Relaxed surfaces of Al (Cm)

Miller indices refer to the conventional cell with roughly a = 34.1 Å, b = 2.8 Å, c = 29.9 Å, beta = 93.1°. A slab's termination, or an adsorbate's site, needn't be the most stable one. Unless it was free, the lattice is the bulk crystal's, which may come from another functional.

A (001) slab (Al80), relaxed in r2SCAN with the first 63 atoms held:
80
Lattice="2.8016 0 0 -1.4008 17.0491 0 0 0 41.4963" pbc="T T F"
Al 1.401 13.739 11.237
Al 0 1.759 11.294
Al 1.401 4.164 11.288
Al 0 6.548 11.259
Al 1.401 8.944 11.25
Al 0 11.344 11.276
Al 0 16.255 11.35
Al 0 0.038 13.624
Al 1.401 2.483 13.631
Al 0 4.92 13.632
Al 1.401 7.337 13.61
Al 0 9.754 13.608
Al 1.401 12.177 13.627
Al 0 14.608 13.589
Al 1.401 0.837 15.947
Al 0 3.275 15.948
Al 1.401 5.711 15.943
Al 0 8.143 15.932
Al 1.401 10.577 15.926
Al 0 13.015 15.934
Al 1.401 15.446 15.921
Al 0 1.649 18.265
Al 1.401 4.085 18.268
Al 0 6.521 18.266
Al 1.401 8.955 18.258
Al 0 11.39 18.251
Al 1.401 13.827 18.257
Al 0 16.259 18.252
Al 0 0.025 20.577
Al 1.401 2.461 20.586
Al 0 4.897 20.585
Al 1.401 7.333 20.578
Al 0 9.767 20.577
Al 1.401 12.201 20.573
Al 0 14.639 20.576
Al 1.401 0.836 22.899
Al 0 3.271 22.9
Al 1.401 5.71 22.898
Al 0 8.144 22.893
Al 1.401 10.579 22.891
Al 0 13.015 22.887
Al 1.401 15.449 22.895
Al 0 1.648 25.213
Al 1.401 4.084 25.214
Al 0 6.52 25.215
Al 1.401 8.955 25.209
Al 0 11.39 25.202
Al 1.401 13.825 25.207
Al 0 16.259 25.213
Al 0 0.021 27.531
Al 1.401 2.455 27.535
Al 0 4.894 27.534
Al 1.401 7.331 27.533
Al 0 9.765 27.527
Al 1.401 12.198 27.522
Al 0 14.633 27.532
Al 0 13.006 29.841
Al 1.401 0.831 29.858
Al 0 3.276 29.858
Al 1.401 5.713 29.861
Al 0 8.145 29.858
Al 1.401 10.575 29.852
Al 1.401 15.449 29.86
Al 1.401 16.915 6.949
Al 1.401 0.824 9.113
Al 1.401 15.342 9.085
Al 0 1.648 32.17
Al 1.401 4.086 32.175
Al 0 6.519 32.176
Al 1.401 8.952 32.172
Al 0 11.386 32.166
Al 1.401 13.821 32.162
Al 0 16.26 32.172
Al 0 0.024 34.514
Al 1.401 2.46 34.515
Al 0 4.897 34.522
Al 1.401 7.33 34.522
Al 0 9.764 34.516
Al 1.401 12.198 34.508
Al 0 14.634 34.51

A (714) slab (Al400), relaxed in r2SCAN with the first 80 atoms held:
400
Lattice="19.6677 0 0 4.1267 31.4735 0 0 0 23.3364" pbc="T T F"
Al 18.132 8.539 11.536
Al 19.533 6.221 11.566
Al 2.757 6.27 11.634
Al 9.803 8.54 11.598
Al 12.578 8.538 11.576
Al 1.343 8.632 11.612
Al 4.255 8.56 11.648
Al 7.038 8.559 11.632
Al 15.357 8.569 11.568
Al 2.763 11.042 11.621
Al 5.581 11.047 11.628
Al 8.392 11.048 11.629
Al 11.185 11.03 11.613
Al 13.979 11.032 11.603
Al 19.583 11.016 11.589
Al 16.778 11.052 11.604
Al 4.154 13.504 11.631
Al 6.966 13.505 11.633
Al 9.776 13.5 11.631
Al 12.582 13.49 11.626
Al 15.391 13.485 11.623
Al 18.202 13.492 11.627
Al 21.008 13.481 11.62
Al 2.744 15.948 11.64
Al 16.794 15.947 11.641
Al 5.556 15.96 11.646
Al 8.366 15.962 11.647
Al 11.176 15.96 11.647
Al 13.984 15.953 11.643
Al 19.605 15.952 11.643
Al 16.808 1.72 11.732
Al 19.598 1.65 11.694
Al 1.381 3.947 11.683
Al 4.149 18.409 11.659
Al 6.959 18.417 11.662
Al 9.769 18.417 11.662
Al 12.579 18.41 11.66
Al 15.386 18.409 11.658
Al 18.195 18.406 11.656
Al 21.007 18.408 11.658
Al 2.74 20.864 11.673
Al 5.55 20.869 11.674
Al 8.359 20.869 11.674
Al 11.172 20.867 11.675
Al 13.98 20.862 11.672
Al 16.789 20.861 11.672
Al 19.599 20.857 11.671
Al 4.14 23.321 11.686
Al 6.952 23.32 11.687
Al 9.762 23.321 11.688
Al 12.572 23.321 11.688
Al 15.381 23.317 11.686
Al 18.19 23.31 11.683
Al 20.999 23.314 11.685
Al 5.542 25.775 11.7
Al 8.35 25.779 11.701
Al 11.163 25.778 11.703
Al 13.973 25.777 11.703
Al 16.781 25.772 11.7
Al 19.59 25.768 11.697
Al 22.398 25.777 11.7
Al 4.137 28.24 11.72
Al 6.942 28.24 11.718
Al 9.76 28.238 11.722
Al 12.571 28.241 11.724
Al 15.377 28.238 11.721
Al 18.182 28.234 11.716
Al 20.988 28.224 11.711
Al 5.544 30.719 11.746
Al 8.366 30.671 11.737
Al 11.175 30.689 11.743
Al 13.974 30.701 11.741
Al 16.773 30.698 11.733
Al 19.575 30.694 11.727
Al 22.382 30.671 11.717
Al 2.897 1.679 11.801
Al 5.682 1.67 11.782
Al 8.467 1.703 11.779
Al 11.251 1.714 11.767
Al 14.032 1.716 11.751
Al 19.603 12.813 6.949
Al 5.499 7.932 7.041
Al 2.739 7.951 6.992
Al 7.038 10.226 7.04
Al 4.158 10.319 6.995
Al 20.951 10.271 6.983
Al 12.589 10.442 7.036
Al 15.369 10.442 7.022
Al 18.156 10.429 7.026
Al 2.74 12.712 6.969
Al 5.59 12.706 6.958
Al 8.374 12.794 6.968
Al 11.179 12.854 6.958
Al 13.984 12.864 6.956
Al 16.79 12.859 6.951
Al 4.158 15.141 6.966
Al 6.952 15.18 6.97
Al 9.757 15.225 6.973
Al 12.578 15.249 6.963
Al 18.218 15.23 6.975
Al 21.036 15.177 6.969
Al 15.394 15.253 6.971
Al 2.757 17.618 6.991
Al 5.548 17.626 6.994
Al 8.351 17.641 6.999
Al 11.165 17.649 6.99
Al 19.624 17.635 6.993
Al 13.981 17.656 6.989
Al 16.805 17.653 6.989
Al 4.151 20.07 6.997
Al 6.954 20.065 6.997
Al 9.765 20.064 6.999
Al 12.577 20.073 6.998
Al 15.39 20.077 6.996
Al 18.206 20.076 6.996
Al 21.014 20.076 7
Al 5.551 22.506 7.017
Al 8.36 22.501 7.026
Al 11.166 22.499 7.025
Al 13.974 22.499 7.024
Al 16.788 22.498 7.025
Al 19.603 22.5 7.019
Al 22.415 22.504 7.019
Al 4.156 24.943 7.02
Al 9.758 24.946 7.029
Al 12.558 24.929 7.021
Al 15.37 24.921 7.018
Al 18.185 24.92 7.014
Al 21.011 24.923 7.014
Al 6.961 24.951 7.025
Al 16.769 27.348 7.037
Al 19.59 27.337 7.038
Al 5.568 27.387 7.047
Al 8.358 27.411 7.04
Al 13.954 27.367 7.045
Al 22.415 27.357 7.042
Al 15.431 0.642 7.105
Al 18.237 0.647 7.092
Al 1.388 0.731 7.112
Al 9.847 0.697 7.134
Al 12.642 0.669 7.115
Al 7.043 0.772 7.132
Al 16.8 3.036 7.111
Al 14.04 3.056 7.13
Al 19.542 3.065 7.09
Al 2.668 3.227 7.112
Al 9.815 10.417 7.055
Al 11.146 27.4 7.053
Al 18.172 29.744 7.083
Al 20.994 29.741 7.066
Al 4.148 29.769 7.064
Al 12.549 29.804 7.095
Al 15.357 29.763 7.088
Al 6.965 29.856 7.09
Al 9.745 29.867 7.084
Al 4.232 0.909 7.173
Al 8.534 3.115 7.199
Al 11.274 3.081 7.161
Al 4.241 5.513 7.162
Al 5.793 3.281 7.262
Al 1.268 7.107 9.249
Al 11.21 9.444 9.318
Al 13.979 9.449 9.297
Al 19.515 9.42 9.268
Al 2.742 9.488 9.331
Al 16.749 9.477 9.302
Al 4.178 11.855 9.316
Al 6.987 11.884 9.317
Al 9.793 11.933 9.332
Al 12.586 11.932 9.321
Al 15.379 11.941 9.312
Al 18.179 11.942 9.313
Al 20.986 11.874 9.3
Al 2.756 14.31 9.3
Al 5.559 14.323 9.298
Al 8.363 14.346 9.31
Al 19.617 14.344 9.304
Al 11.182 14.361 9.304
Al 13.99 14.367 9.302
Al 16.801 14.359 9.302
Al 4.151 16.781 9.327
Al 6.951 16.79 9.331
Al 9.764 16.796 9.327
Al 12.578 16.81 9.323
Al 15.393 16.813 9.324
Al 18.208 16.794 9.33
Al 21.022 16.782 9.328
Al 2.748 19.244 9.344
Al 5.549 19.25 9.344
Al 8.36 19.248 9.347
Al 19.61 19.243 9.346
Al 11.17 19.25 9.346
Al 13.982 19.253 9.348
Al 16.799 19.257 9.346
Al 1.297 2.434 9.415
Al 15.419 2.365 9.433
Al 18.195 2.379 9.416
Al 2.699 4.782 9.367
Al 4.14 7.102 9.354
Al 5.652 9.389 9.363
Al 8.446 9.443 9.351
Al 4.146 21.694 9.356
Al 6.954 21.689 9.36
Al 9.761 21.692 9.363
Al 12.57 21.692 9.364
Al 15.384 21.69 9.363
Al 18.198 21.691 9.361
Al 21.01 21.693 9.358
Al 5.556 24.134 9.371
Al 8.358 24.136 9.375
Al 11.159 24.137 9.371
Al 13.965 24.134 9.367
Al 16.78 24.13 9.365
Al 19.599 24.129 9.36
Al 22.414 24.14 9.363
Al 4.154 26.579 9.389
Al 6.959 26.593 9.39
Al 9.752 26.597 9.392
Al 12.555 26.579 9.391
Al 15.363 26.566 9.386
Al 18.179 26.563 9.381
Al 21.002 26.566 9.38
Al 5.557 29.034 9.409
Al 11.154 29.025 9.416
Al 13.964 28.995 9.415
Al 16.77 28.985 9.408
Al 19.585 28.985 9.404
Al 22.4 28.986 9.4
Al 8.35 29.053 9.405
Al 18.168 31.401 9.449
Al 20.973 31.392 9.438
Al 23.781 31.408 9.432
Al 5.639 0.003 9.458
Al 2.818 0.07 9.465
Al 7.105 2.421 9.511
Al 9.884 2.396 9.482
Al 12.655 2.383 9.454
Al 4.297 2.527 9.513
Al 12.574 31.437 9.464
Al 15.371 31.417 9.458
Al 18.227 5.425 13.758
Al 16.714 7.73 13.831
Al 1.403 5.501 13.916
Al 2.875 7.811 13.924
Al 13.933 7.84 13.865
Al 8.4 7.888 13.922
Al 11.161 7.866 13.89
Al 19.633 7.851 13.879
Al 18.176 10.209 13.881
Al 1.375 10.261 13.914
Al 4.171 10.323 13.935
Al 6.979 10.345 13.917
Al 9.779 10.32 13.902
Al 12.574 10.295 13.891
Al 15.367 10.273 13.891
Al 2.738 12.722 13.944
Al 11.184 12.733 13.935
Al 13.992 12.709 13.934
Al 16.799 12.686 13.944
Al 19.595 12.672 13.937
Al 5.555 12.752 13.943
Al 8.373 12.751 13.941
Al 7.074 0.793 14.049
Al 9.85 0.808 14.043
Al 12.631 0.815 14.021
Al 15.411 0.854 14.013
Al 18.218 0.861 13.975
Al 19.835 3.087 14.047
Al 5.638 7.915 13.96
Al 15.396 15.135 13.952
Al 18.196 15.129 13.953
Al 20.995 15.135 13.956
Al 4.138 15.162 13.961
Al 6.959 15.168 13.967
Al 9.781 15.173 13.962
Al 12.592 15.159 13.956
Al 2.732 17.597 13.974
Al 5.544 17.597 13.98
Al 8.365 17.604 13.982
Al 11.181 17.601 13.983
Al 13.988 17.598 13.978
Al 16.79 17.588 13.969
Al 19.594 17.598 13.971
Al 4.141 20.039 13.988
Al 6.946 20.042 13.987
Al 9.762 20.042 13.983
Al 12.576 20.035 13.983
Al 15.388 20.035 13.982
Al 18.194 20.034 13.986
Al 21.004 20.044 13.991
Al 5.537 22.492 13.997
Al 8.347 22.483 13.996
Al 11.164 22.476 13.996
Al 13.979 22.474 13.996
Al 16.791 22.48 13.999
Al 19.597 22.483 14.002
Al 22.406 22.485 14.003
Al 6.934 24.945 14.013
Al 9.754 24.921 14.017
Al 12.57 24.92 14.024
Al 15.385 24.929 14.019
Al 18.196 24.945 14.013
Al 21.005 24.947 14.02
Al 4.13 24.953 14.019
Al 5.528 27.404 14.038
Al 8.351 27.366 14.038
Al 11.169 27.355 14.044
Al 13.976 27.361 14.048
Al 16.783 27.37 14.04
Al 19.599 27.393 14.037
Al 6.965 29.788 14.028
Al 9.78 29.777 14.029
Al 12.573 29.79 14.029
Al 15.372 29.797 14.021
Al 18.183 29.812 14.012
Al 4.139 29.896 14.045
Al 20.983 29.863 14.033
Al 1.537 0.805 14.081
Al 4.305 0.766 14.053
Al 22.402 27.432 14.056
Al 16.815 4.813 15.945
Al 18.129 2.458 16.134
Al 15.261 7.011 16.113
Al 18.231 7.134 16.147
Al 19.604 4.81 16.16
Al 1.482 7.059 16.225
Al 9.769 7.195 16.215
Al 12.509 7.164 16.184
Al 16.75 9.429 16.182
Al 13.972 9.512 16.231
Al 19.637 9.475 16.215
Al 8.38 9.612 16.248
Al 11.178 9.577 16.233
Al 0.043 0.028 16.346
Al 16.796 0.038 16.327
Al 4.277 7.218 16.271
Al 7.02 7.223 16.255
Al 2.766 9.554 16.268
Al 5.57 9.619 16.289
Al 12.586 11.943 16.257
Al 15.396 11.898 16.269
Al 18.192 11.871 16.269
Al 20.999 11.923 16.286
Al 4.138 11.969 16.287
Al 6.954 11.989 16.277
Al 9.769 11.98 16.268
Al 13.995 14.343 16.291
Al 16.795 14.323 16.298
Al 19.588 14.327 16.299
Al 2.725 14.367 16.306
Al 5.544 14.383 16.31
Al 8.369 14.392 16.31
Al 11.188 14.373 16.302
Al 4.134 16.8 16.326
Al 6.951 16.808 16.329
Al 9.775 16.811 16.331
Al 12.592 16.806 16.329
Al 15.394 16.787 16.316
Al 18.192 16.775 16.314
Al 20.99 16.783 16.314
Al 2.734 19.231 16.328
Al 5.538 19.235 16.322
Al 8.352 19.236 16.325
Al 11.169 19.232 16.323
Al 13.984 19.23 16.32
Al 16.791 19.224 16.325
Al 19.594 19.226 16.332
Al 4.138 21.662 16.343
Al 6.941 21.659 16.345
Al 9.755 21.654 16.347
Al 12.571 21.654 16.347
Al 15.387 21.657 16.344
Al 18.194 21.666 16.343
Al 13.981 24.069 16.349
Al 16.799 24.078 16.346
Al 19.608 24.094 16.345
Al 7.013 31.285 16.333
Al 9.796 31.27 16.326
Al 12.581 31.273 16.323
Al 15.366 31.292 16.299
Al 18.14 31.328 16.283
Al 21.002 21.663 16.353
Al 5.528 24.098 16.352
Al 8.338 24.078 16.352
Al 11.161 24.068 16.351
Al 22.402 24.096 16.358
Al 6.926 26.512 16.376
Al 9.753 26.474 16.372
Al 12.573 26.474 16.387
Al 15.388 26.486 16.392
Al 18.209 26.516 16.371
Al 4.116 26.569 16.383
Al 21.011 26.569 16.38
Al 5.529 28.947 16.389
Al 8.362 28.865 16.384
Al 11.168 28.856 16.393
Al 13.979 28.865 16.394
Al 16.785 28.884 16.373
Al 19.591 28.957 16.384
Al 22.392 29.084 16.385

A (20-1) slab (Al80), relaxed in r2SCAN with the first 45 atoms held:
80
Lattice="2.8016 0 0 1.4008 33.3956 0 0 0 30.3141" pbc="T T F"
Al 2.802 4.381 11.216
Al 2.802 22.58 11.49
Al 1.401 6.844 11.576
Al 1.401 25.024 11.841
Al 2.802 9.281 11.923
Al 2.802 27.48 12.17
Al 1.401 11.723 12.267
Al 1.401 29.968 12.48
Al 2.802 14.156 12.615
Al 1.401 16.585 12.958
Al 2.802 19.012 13.303
Al 1.401 3.28 13.352
Al 1.401 21.446 13.65
Al 2.802 5.734 13.73
Al 2.802 23.878 13.996
Al 1.401 8.165 14.084
Al 2.802 10.604 14.431
Al 1.401 26.308 14.355
Al 2.802 28.71 14.662
Al 1.401 13.035 14.777
Al 1.401 31.154 14.915
Al 2.802 15.464 15.124
Al 2.802 2.179 15.481
Al 1.401 17.892 15.466
Al 2.802 20.323 15.811
Al 1.401 4.622 15.887
Al 2.802 7.052 16.244
Al 1.401 22.755 16.159
Al 2.802 25.177 16.522
Al 1.401 9.489 16.594
Al 2.802 11.919 16.942
Al 1.401 27.585 16.955
Al 2.802 29.929 17.13
Al 1.401 14.349 17.287
Al 1.401 32.217 17.436
Al 2.802 16.778 17.633
Al 1.401 1.139 17.659
Al 1.401 19.204 17.975
Al 2.802 3.525 18.059
Al 2.802 21.639 18.324
Al 1.401 5.943 18.408
Al 1.401 24.055 18.686
Al 2.802 8.373 18.757
Al 1.401 10.806 19.107
Al 2.802 26.484 19.093
Al 2.802 6.79 7.049
Al 1.401 9.25 7.278
Al 2.802 11.644 7.591
Al 1.401 14.051 7.922
Al 2.802 16.459 8.257
Al 1.401 18.857 8.598
Al 2.802 21.255 8.94
Al 1.401 5.53 9.118
Al 1.401 23.661 9.296
Al 2.802 8.036 9.458
Al 2.802 26.048 9.634
Al 1.401 10.464 9.772
Al 1.401 28.392 9.922
Al 2.802 12.893 10.115
Al 2.802 30.757 10.221
Al 1.401 15.31 10.459
Al 2.802 17.729 10.8
Al 1.401 20.148 11.14
Al 2.802 13.211 19.445
Al 1.401 15.622 19.791
Al 2.802 0.12 19.913
Al 2.802 18.038 20.132
Al 1.401 2.478 20.238
Al 1.401 20.456 20.478
Al 2.802 4.862 20.616
Al 2.802 22.871 20.811
Al 1.401 7.27 20.942
Al 1.401 25.35 21.176
Al 2.802 9.681 21.295
Al 1.401 12.069 21.656
Al 2.802 14.46 21.995
Al 1.401 16.873 22.323
Al 2.802 19.269 22.657
Al 1.401 21.653 22.99
Al 2.802 24.095 23.239

A (001) slab (Al80), relaxed in r2SCAN with the first 63 atoms held:
80
Lattice="2.8016 0 0 -1.4008 17.0491 0 0 0 41.4677" pbc="T T F"
Al 0 0.038 11.52
Al 1.401 2.483 11.527
Al 0 4.92 11.529
Al 1.401 7.337 11.507
Al 0 9.754 11.505
Al 1.401 12.177 11.524
Al 0 14.608 11.485
Al 1.401 0.837 13.843
Al 0 3.275 13.845
Al 1.401 5.711 13.84
Al 0 8.143 13.828
Al 1.401 10.577 13.822
Al 0 13.015 13.83
Al 1.401 15.446 13.818
Al 0 11.39 16.148
Al 0 16.259 16.149
Al 0 1.649 16.161
Al 1.401 4.085 16.164
Al 0 6.521 16.162
Al 1.401 8.955 16.155
Al 1.401 13.827 16.154
Al 0 0.025 18.474
Al 1.401 2.461 18.482
Al 0 4.897 18.482
Al 1.401 7.333 18.474
Al 0 9.767 18.474
Al 1.401 12.201 18.469
Al 0 14.639 18.473
Al 1.401 0.836 20.796
Al 0 3.271 20.796
Al 1.401 5.71 20.795
Al 0 8.144 20.789
Al 1.401 10.579 20.788
Al 0 13.015 20.784
Al 1.401 15.449 20.791
Al 0 1.648 23.11
Al 1.401 4.084 23.111
Al 0 6.52 23.111
Al 1.401 8.955 23.106
Al 0 11.39 23.099
Al 1.401 13.825 23.104
Al 0 16.259 23.11
Al 0 0.021 25.427
Al 1.401 2.455 25.431
Al 0 4.894 25.431
Al 1.401 7.331 25.429
Al 0 9.765 25.424
Al 1.401 12.198 25.419
Al 0 14.633 25.428
Al 1.401 10.575 27.749
Al 0 13.006 27.738
Al 1.401 0.831 27.755
Al 0 3.276 27.754
Al 1.401 5.713 27.757
Al 0 8.145 27.754
Al 1.401 15.449 27.756
Al 1.401 13.809 30.045
Al 0 1.668 30.052
Al 1.401 4.103 30.07
Al 0 6.526 30.081
Al 1.401 8.95 30.075
Al 0 11.376 30.07
Al 0 16.268 30.1
Al 1.401 0.723 6.969
Al 1.401 15.373 6.96
Al 1.401 8.943 9.15
Al 1.401 13.751 9.125
Al 0 1.751 9.162
Al 1.401 4.15 9.19
Al 0 6.544 9.16
Al 0 11.344 9.173
Al 0 16.275 9.261
Al 0 0.129 32.415
Al 1.401 2.54 32.39
Al 0 4.937 32.424
Al 1.401 7.337 32.43
Al 0 9.737 32.424
Al 1.401 12.132 32.395
Al 0 14.541 32.392
Al 1.401 15.563 34.536

A (40-1) slab (Al160), relaxed in r2SCAN with the first 118 atoms held:
160
Lattice="2.8016 0 0 1.4008 60.8598 0 0 0 34.3869" pbc="T T F"
Al 2.802 10.009 11.256
Al 1.401 28.94 11.366
Al 1.401 49.933 11.368
Al 1.401 7.561 11.534
Al 2.802 47.491 11.638
Al 2.802 26.509 11.728
Al 2.802 5.118 11.819
Al 1.401 45.053 11.909
Al 1.401 24.107 12.028
Al 1.401 2.635 12.1
Al 2.802 42.619 12.18
Al 2.802 21.664 12.285
Al 1.401 40.177 12.447
Al 1.401 19.222 12.554
Al 2.802 37.736 12.713
Al 2.802 16.778 12.824
Al 1.401 56.764 12.933
Al 1.401 35.307 12.976
Al 1.401 14.342 13.094
Al 2.802 32.896 13.182
Al 2.802 54.284 13.192
Al 2.802 11.904 13.365
Al 1.401 30.596 13.543
Al 1.401 51.841 13.473
Al 1.401 9.461 13.633
Al 2.802 49.392 13.743
Al 2.802 28.304 13.816
Al 2.802 7.01 13.908
Al 1.401 46.948 14.011
Al 1.401 4.563 14.178
Al 1.401 25.99 14.229
Al 2.802 44.509 14.284
Al 2.802 2.088 14.442
Al 2.802 23.551 14.409
Al 1.401 42.067 14.552
Al 1.401 21.114 14.66
Al 2.802 39.62 14.817
Al 2.802 18.672 14.927
Al 1.401 37.169 15.089
Al 1.401 16.231 15.198
Al 2.802 56.199 15.266
Al 2.802 34.701 15.36
Al 2.802 13.795 15.47
Al 1.401 53.721 15.55
Al 1.401 11.356 15.738
Al 1.401 32.246 15.718
Al 2.802 51.285 15.847
Al 2.802 8.915 16.008
Al 1.401 48.838 16.116
Al 1.401 6.466 16.278
Al 2.802 46.397 16.386
Al 2.802 4.023 16.541
Al 2.802 25.456 16.574
Al 1.401 43.955 16.655
Al 1.401 1.552 16.784
Al 1.401 23.001 16.784
Al 2.802 41.514 16.923
Al 2.802 20.572 17.034
Al 1.401 39.074 17.192
Al 1.401 18.126 17.301
Al 2.802 36.623 17.458
Al 2.802 15.691 17.573
Al 1.401 55.699 17.609
Al 1.401 13.253 17.843
Al 1.401 34.197 17.757
Al 2.802 53.212 17.927
Al 2.802 10.813 18.112
Al 2.802 31.72 18.067
Al 1.401 50.751 18.219
Al 1.401 8.373 18.38
Al 2.802 48.297 18.488
Al 2.802 5.925 18.648
Al 1.401 45.848 18.759
Al 1.401 3.483 18.906
Al 1.401 24.948 18.903
Al 2.802 43.403 19.027
Al 2.802 1.016 19.121
Al 2.802 22.48 19.143
Al 1.401 40.966 19.298
Al 1.401 20.036 19.407
Al 2.802 38.523 19.563
Al 2.802 17.587 19.675
Al 1.401 57.454 19.672
Al 1.401 36.075 19.84
Al 1.401 15.145 19.945
Al 2.802 55.023 20.034
Al 2.802 33.632 20.126
Al 2.802 12.707 20.216
Al 1.401 52.621 20.335
Al 1.401 31.149 20.406
Al 1.401 10.273 20.487
Al 2.802 50.177 20.591
Al 2.802 7.831 20.753
Al 1.401 47.736 20.861
Al 1.401 5.39 21.019
Al 2.802 45.292 21.131
Al 2.802 24.418 21.24
Al 2.802 2.961 21.282
Al 1.401 42.856 21.4
Al 1.401 0.55 21.489
Al 1.401 21.938 21.499
Al 2.802 40.418 21.672
Al 2.802 19.495 21.78
Al 1.401 59.11 21.849
Al 1.401 37.975 21.94
Al 1.401 17.046 22.05
Al 2.802 56.818 22.122
Al 2.802 35.523 22.215
Al 2.802 14.602 22.317
Al 1.401 33.077 22.484
Al 1.401 54.504 22.535
Al 1.401 12.163 22.59
Al 2.802 30.602 22.748
Al 2.802 52.064 22.715
Al 2.802 9.721 22.858
Al 1.401 49.628 22.966
Al 1.401 7.274 23.123
Al 2.802 47.186 23.234
Al 2.802 27.327 6.934
Al 1.401 24.963 7.238
Al 2.802 22.627 7.559
Al 1.401 20.235 7.816
Al 2.802 17.82 8.048
Al 1.401 15.416 8.316
Al 2.802 13.01 8.582
Al 1.401 10.595 8.852
Al 2.802 8.174 9.133
Al 1.401 27.09 9.323
Al 1.401 5.774 9.415
Al 2.802 24.627 9.648
Al 2.802 3.326 9.778
Al 1.401 22.181 9.951
Al 2.802 19.739 10.203
Al 1.401 17.305 10.45
Al 2.802 57.15 10.572
Al 2.802 14.879 10.723
Al 1.401 54.761 10.823
Al 1.401 12.447 10.996
Al 2.802 52.367 11.091
Al 2.802 4.872 23.426
Al 1.401 44.747 23.507
Al 1.401 2.471 23.655
Al 2.802 42.312 23.771
Al 2.802 0.111 23.926
Al 1.401 39.883 24.048
Al 2.802 37.462 24.308
Al 1.401 35.031 24.559
Al 2.802 32.615 24.823
Al 2.802 53.737 24.858
Al 1.401 30.182 25.092
Al 1.401 51.345 25.13
Al 2.802 48.97 25.38
Al 1.401 46.572 25.658
Al 2.802 44.164 25.917
Al 1.401 41.761 26.178
Al 2.802 39.372 26.463
Al 1.401 36.952 26.697
Al 2.802 34.538 26.94
Al 1.401 32.173 27.225
Al 2.802 29.799 27.452
